Relaxed structures from a DFT study of toluene adsorbed on bare Cu(111)

They can include metastable forms and reference structures, such as a clean host or a free molecule. Learned potentials proposed many of the starting structures, and made any amorphous part.

A slab (C7Cu64H8), relaxed in r2SCAN+rVV10 with the first 32 atoms held:
79
Lattice="10.07 0 0 -5.035 8.7209 0 0 0 27" pbc="T T F"
Cu 0 1.454 5
Cu 2.518 1.454 5
Cu 5.035 1.454 5
Cu 7.553 1.454 5
Cu -1.259 3.634 5
Cu 1.259 3.634 5
Cu 3.776 3.634 5
Cu 6.294 3.634 5
Cu -2.518 5.814 5
Cu 0 5.814 5
Cu 2.518 5.814 5
Cu 5.035 5.814 5
Cu -3.776 7.994 5
Cu -1.259 7.994 5
Cu 1.259 7.994 5
Cu 3.776 7.994 5
Cu 1.259 0.727 7.056
Cu 3.776 0.727 7.056
Cu 6.294 0.727 7.056
Cu 8.811 0.727 7.056
Cu 0 2.907 7.056
Cu 2.518 2.907 7.056
Cu 5.035 2.907 7.056
Cu 7.553 2.907 7.056
Cu -1.259 5.087 7.056
Cu 1.259 5.087 7.056
Cu 3.776 5.087 7.056
Cu 6.294 5.087 7.056
Cu -2.518 7.267 7.056
Cu 0 7.267 7.056
Cu 2.518 7.267 7.056
Cu 5.035 7.267 7.056
Cu 2.481 0.025 9.087
Cu 5.001 0.02 9.1
Cu 7.514 0.026 9.144
Cu 10.029 0.019 9.1
Cu 1.221 2.201 9.091
Cu 3.738 2.203 9.089
Cu 6.263 2.198 9.107
Cu 8.767 2.199 9.107
Cu -0.034 4.382 9.087
Cu 2.48 4.381 9.088
Cu 4.994 4.381 9.084
Cu 7.514 4.385 9.092
Cu -1.298 6.563 9.095
Cu 1.219 6.566 9.1
Cu 3.74 6.568 9.098
Cu 6.257 6.562 9.093
Cu -0.034 1.487 11.112
Cu 2.469 1.483 11.128
Cu 4.971 1.488 11.112
Cu -1.302 3.683 11.108
Cu 1.211 3.661 11.123
Cu 3.728 3.662 11.123
Cu 6.238 3.683 11.11
Cu -2.567 5.845 11.136
Cu -0.057 5.837 11.121
Cu 2.469 5.832 11.104
Cu 4.994 5.834 11.12
Cu -3.809 8.018 11.118
Cu -1.322 8.019 11.12
Cu 7.504 1.505 11.183
Cu 1.186 8.007 11.151
Cu 3.753 8.005 11.152
H -0.378 1.317 13.736
H 5.394 1.376 13.75
C 7.545 1.513 13.702
H 7.559 2.597 13.659
C 6.329 0.825 13.783
C 8.742 0.792 13.774
H 1.57 5.489 13.918
H 3.339 5.469 13.947
C 3.685 8.127 13.937
C 1.279 8.16 13.945
H 0.33 7.641 14.031
H 4.62 7.582 14.017
C 2.473 7.436 14.056
C 2.453 5.968 14.346
H 2.432 5.799 15.428

A slab (C7Cu64H8), relaxed in r2SCAN+rVV10 with the first 32 atoms held:
79
Lattice="10.07 0 0 -5.035 8.7209 0 0 0 27" pbc="T T F"
Cu 0 1.454 5
Cu 2.518 1.454 5
Cu 5.035 1.454 5
Cu 7.553 1.454 5
Cu -1.259 3.634 5
Cu 1.259 3.634 5
Cu 3.776 3.634 5
Cu 6.294 3.634 5
Cu -2.518 5.814 5
Cu 0 5.814 5
Cu 2.518 5.814 5
Cu 5.035 5.814 5
Cu -3.776 7.994 5
Cu -1.259 7.994 5
Cu 1.259 7.994 5
Cu 3.776 7.994 5
Cu 1.259 0.727 7.056
Cu 3.776 0.727 7.056
Cu 6.294 0.727 7.056
Cu 8.811 0.727 7.056
Cu 0 2.907 7.056
Cu 2.518 2.907 7.056
Cu 5.035 2.907 7.056
Cu 7.553 2.907 7.056
Cu -1.259 5.087 7.056
Cu 1.259 5.087 7.056
Cu 3.776 5.087 7.056
Cu 6.294 5.087 7.056
Cu -2.518 7.267 7.056
Cu 0 7.267 7.056
Cu 2.518 7.267 7.056
Cu 5.035 7.267 7.056
Cu 2.479 0.015 9.111
Cu 4.997 0.02 9.098
Cu 7.515 0.024 9.086
Cu 10.034 0.019 9.099
Cu 1.22 2.202 9.091
Cu 3.74 2.201 9.094
Cu 6.26 2.198 9.087
Cu 8.772 2.198 9.085
Cu -0.038 4.382 9.091
Cu 2.48 4.382 9.096
Cu 4.998 4.383 9.094
Cu 7.514 4.388 9.105
Cu -1.304 6.562 9.117
Cu 1.221 6.563 9.092
Cu 3.739 6.563 9.094
Cu 6.263 6.563 9.119
Cu -0.054 1.488 11.122
Cu 2.468 1.496 11.109
Cu 4.993 1.487 11.12
Cu 7.505 1.48 11.128
Cu -1.298 3.644 11.109
Cu 6.238 3.646 11.11
Cu 1.211 3.662 11.128
Cu 3.726 3.663 11.13
Cu -0.032 5.833 11.114
Cu 2.469 5.841 11.134
Cu 4.97 5.834 11.116
Cu -3.843 8.038 11.146
Cu -1.287 8.037 11.142
Cu 1.222 8.024 11.118
Cu 3.716 8.024 11.119
Cu -2.565 5.821 11.176
H -2.645 4.72 13.695
C -2.604 5.803 13.75
H -0.451 5.89 13.78
H 5.324 6.048 13.789
C -1.374 6.461 13.823
C 6.286 6.55 13.829
H 1.75 1.871 13.904
H 3.515 1.79 14
C -1.326 7.846 13.984
C -3.729 7.934 13.989
H -0.364 8.345 14.057
H -4.651 8.502 14.068
C -2.501 8.598 14.097
C 2.588 1.348 14.371
H 2.536 1.533 15.449

A slab (C7Cu64H8), relaxed in r2SCAN+rVV10 with the first 32 atoms held:
79
Lattice="10.07 0 0 -5.035 8.7209 0 0 0 27" pbc="T T F"
Cu 0 1.454 5
Cu 2.518 1.454 5
Cu 5.035 1.454 5
Cu 7.553 1.454 5
Cu -1.259 3.634 5
Cu 1.259 3.634 5
Cu 3.776 3.634 5
Cu 6.294 3.634 5
Cu -2.518 5.814 5
Cu 0 5.814 5
Cu 2.518 5.814 5
Cu 5.035 5.814 5
Cu -3.776 7.994 5
Cu -1.259 7.994 5
Cu 1.259 7.994 5
Cu 3.776 7.994 5
Cu 1.259 0.727 7.056
Cu 3.776 0.727 7.056
Cu 6.294 0.727 7.056
Cu 8.811 0.727 7.056
Cu 0 2.907 7.056
Cu 2.518 2.907 7.056
Cu 5.035 2.907 7.056
Cu 7.553 2.907 7.056
Cu -1.259 5.087 7.056
Cu 1.259 5.087 7.056
Cu 3.776 5.087 7.056
Cu 6.294 5.087 7.056
Cu -2.518 7.267 7.056
Cu 0 7.267 7.056
Cu 2.518 7.267 7.056
Cu 5.035 7.267 7.056
Cu 2.48 0.022 9.093
Cu 5.002 0.024 9.134
Cu 7.509 0.018 9.103
Cu 10.032 0.026 9.085
Cu 1.22 2.203 9.091
Cu 3.743 2.198 9.106
Cu 6.25 2.2 9.104
Cu 8.774 2.202 9.092
Cu -0.037 4.382 9.093
Cu 2.476 4.379 9.087
Cu 4.996 4.383 9.092
Cu 7.518 4.38 9.089
Cu -1.297 6.562 9.096
Cu 1.222 6.569 9.104
Cu 3.739 6.561 9.091
Cu 6.254 6.562 9.094
Cu -0.049 1.481 11.13
Cu 2.455 1.483 11.118
Cu 7.517 1.49 11.11
Cu -1.306 3.662 11.129
Cu 1.21 3.661 11.129
Cu 3.722 3.674 11.118
Cu 6.246 3.677 11.113
Cu -2.574 5.833 11.116
Cu -0.05 5.832 11.118
Cu 2.479 5.829 11.117
Cu 4.985 5.841 11.132
Cu -3.838 8.021 11.116
Cu -1.333 8.01 11.12
Cu 3.745 8.017 11.112
Cu 4.982 1.499 11.169
Cu 1.229 8.007 11.167
C 6.151 0.817 13.74
H 7.028 1.454 13.673
C 4.875 1.381 13.81
H 4.755 2.459 13.796
H 2.25 7.703 13.782
C 1.26 8.147 13.803
H -2.224 6.034 13.887
C 3.757 0.558 13.969
H 2.77 1.005 14.042
H 0.259 6.26 14.028
C 0.136 7.337 13.961
H -3.255 7.469 13.955
C -1.147 7.889 14.064
C -2.337 7.022 14.342
H -2.461 6.88 15.42

A slab (C7Cu64H8), relaxed in rev-vdW-DF2 with the first 32 atoms held:
79
Lattice="10.204 0 0 -5.102 8.8369 0 0 0 27.3591" pbc="T T F"
Cu 0 1.473 5.066
Cu 2.551 1.473 5.066
Cu 5.102 1.473 5.066
Cu 7.653 1.473 5.066
Cu -1.276 3.682 5.066
Cu 1.276 3.682 5.066
Cu 3.826 3.682 5.066
Cu 6.378 3.682 5.066
Cu -2.551 5.891 5.066
Cu 0 5.891 5.066
Cu 2.551 5.891 5.066
Cu 5.102 5.891 5.066
Cu -3.826 8.1 5.066
Cu -1.276 8.1 5.066
Cu 1.276 8.1 5.066
Cu 3.826 8.1 5.066
Cu 1.276 0.737 7.15
Cu 3.826 0.737 7.15
Cu 6.378 0.737 7.15
Cu 8.928 0.737 7.15
Cu 0 2.946 7.15
Cu 2.551 2.946 7.15
Cu 5.102 2.946 7.15
Cu 7.653 2.946 7.15
Cu -1.276 5.155 7.15
Cu 1.276 5.155 7.15
Cu 3.826 5.155 7.15
Cu 6.378 5.155 7.15
Cu -2.551 7.364 7.15
Cu 0 7.364 7.15
Cu 2.552 7.364 7.15
Cu 5.102 7.364 7.15
Cu 2.516 0.021 9.211
Cu 5.069 0.019 9.218
Cu 7.618 0.022 9.242
Cu 10.168 0.018 9.218
Cu 1.241 2.229 9.212
Cu 3.79 2.229 9.211
Cu 6.345 2.228 9.22
Cu 8.89 2.229 9.221
Cu -0.033 4.439 9.21
Cu 2.516 4.437 9.21
Cu 5.065 4.438 9.208
Cu 7.618 4.441 9.213
Cu -1.312 6.648 9.216
Cu 1.239 6.65 9.217
Cu 6.344 6.647 9.214
Cu 3.793 6.65 9.215
Cu -0.036 1.5 11.266
Cu 2.507 1.497 11.279
Cu 5.05 1.5 11.264
Cu 7.609 1.512 11.299
Cu -1.316 3.719 11.266
Cu 1.233 3.706 11.275
Cu 3.784 3.706 11.274
Cu 6.33 3.719 11.267
Cu -2.595 5.918 11.284
Cu -0.047 5.913 11.274
Cu 2.508 5.909 11.258
Cu 5.063 5.912 11.272
Cu -3.862 8.123 11.274
Cu -1.326 8.123 11.274
Cu 1.222 8.117 11.291
Cu 3.796 8.115 11.289
C 7.585 1.545 14.148
H 7.543 2.634 14.078
C 6.406 0.794 14.212
C 8.82 0.889 14.209
H 5.436 1.295 14.166
H -0.457 1.465 14.163
H 1.786 5.579 14.2
H 3.565 5.649 14.217
C 1.362 8.24 14.342
C 3.77 8.334 14.34
C 2.594 7.572 14.429
H 0.435 7.663 14.399
H 4.74 7.832 14.393
C 2.653 6.087 14.649
H 2.652 5.858 15.728

A slab (C7Cu64H8), relaxed in vdW-DF2 with the first 32 atoms held:
79
Lattice="10.6168 0 0 -5.3084 9.1944 0 0 0 28.4661" pbc="T T F"
Cu 0 1.533 5.271
Cu 2.655 1.533 5.271
Cu 5.308 1.533 5.271
Cu 7.963 1.533 5.271
Cu -1.327 3.831 5.271
Cu 1.327 3.831 5.271
Cu 3.981 3.831 5.271
Cu 6.636 3.831 5.271
Cu -2.655 6.13 5.271
Cu 0 6.13 5.271
Cu 2.655 6.13 5.271
Cu 5.308 6.13 5.271
Cu -3.981 8.428 5.271
Cu -1.327 8.428 5.271
Cu 1.327 8.428 5.271
Cu 3.981 8.428 5.271
Cu 1.327 0.766 7.439
Cu 3.981 0.766 7.439
Cu 6.636 0.766 7.439
Cu 9.289 0.766 7.439
Cu 0 3.065 7.439
Cu 2.655 3.065 7.439
Cu 5.308 3.065 7.439
Cu 7.963 3.065 7.439
Cu -1.327 5.363 7.439
Cu 1.327 5.363 7.439
Cu 3.981 5.363 7.439
Cu 6.636 5.363 7.439
Cu -2.655 7.662 7.439
Cu 0 7.662 7.439
Cu 2.655 7.662 7.439
Cu 5.308 7.662 7.439
Cu 2.633 0.013 9.586
Cu 5.286 0.012 9.589
Cu 7.94 0.012 9.596
Cu 10.596 0.012 9.586
Cu 1.306 2.311 9.587
Cu 3.958 2.31 9.585
Cu 6.613 2.311 9.588
Cu 9.267 2.312 9.589
Cu -0.022 4.61 9.587
Cu 2.632 4.606 9.585
Cu 5.285 4.608 9.584
Cu 7.94 4.611 9.588
Cu -1.351 6.908 9.589
Cu 1.302 6.908 9.586
Cu 3.96 6.907 9.584
Cu 6.615 6.908 9.586
Cu -0.018 1.546 11.734
Cu 2.632 1.544 11.748
Cu 5.282 1.545 11.737
Cu 7.939 1.549 11.739
Cu -1.349 3.846 11.741
Cu 1.305 3.842 11.746
Cu 3.96 3.84 11.742
Cu 6.612 3.845 11.743
Cu -2.676 6.141 11.75
Cu -0.024 6.14 11.744
Cu 2.631 6.136 11.724
Cu 5.291 6.136 11.735
Cu -3.997 8.438 11.741
Cu -1.351 8.44 11.745
Cu 1.301 8.435 11.741
Cu 3.971 8.432 11.732
H 2.87 5.601 14.907
H 4.584 6.032 14.97
C 7.867 1.252 15.136
H -0.622 1.604 15.105
H 7.606 2.302 15.084
C 6.863 0.276 15.186
H 5.82 0.569 15.165
C 9.211 0.858 15.152
H 5.281 8.4 15.227
C 4.237 8.694 15.22
H 1.109 7.366 15.291
C 3.24 7.705 15.283
C 1.894 8.114 15.256
C 3.604 6.237 15.407
H 3.64 5.935 16.459

The free adsorbate (C7H8), relaxed in rev-vdW-DF2:
15
C7H8
C 2.227 0.025 0.011
C 0.722 0.005 0.021
C -0.012 1.17 0.275
C -1.406 1.16 0.253
C -2.094 -0.021 -0.023
C -1.376 -1.19 -0.274
C 0.018 -1.175 -0.251
H 2.644 -0.951 0.295
H 2.61 0.265 -0.994
H 2.624 0.783 0.7
H 0.519 2.099 0.497
H -1.958 2.08 0.457
H -3.185 -0.032 -0.037
H -1.904 -2.121 -0.486
H 0.573 -2.096 -0.444

The free adsorbate (C7H8), relaxed in vdW-DF2:
15
C7H8
C 2.24 0.025 0.01
C 0.722 0.006 0.02
C -0.013 1.175 0.274
C -1.412 1.164 0.252
C -2.102 -0.021 -0.022
C -1.382 -1.194 -0.273
C 0.017 -1.178 -0.25
H 2.65 -0.949 0.281
H 2.621 0.275 -0.985
H 2.633 0.768 0.707
H 0.511 2.098 0.491
H -1.96 2.077 0.453
H -3.184 -0.032 -0.036
H -1.906 -2.119 -0.481
H 0.566 -2.093 -0.442
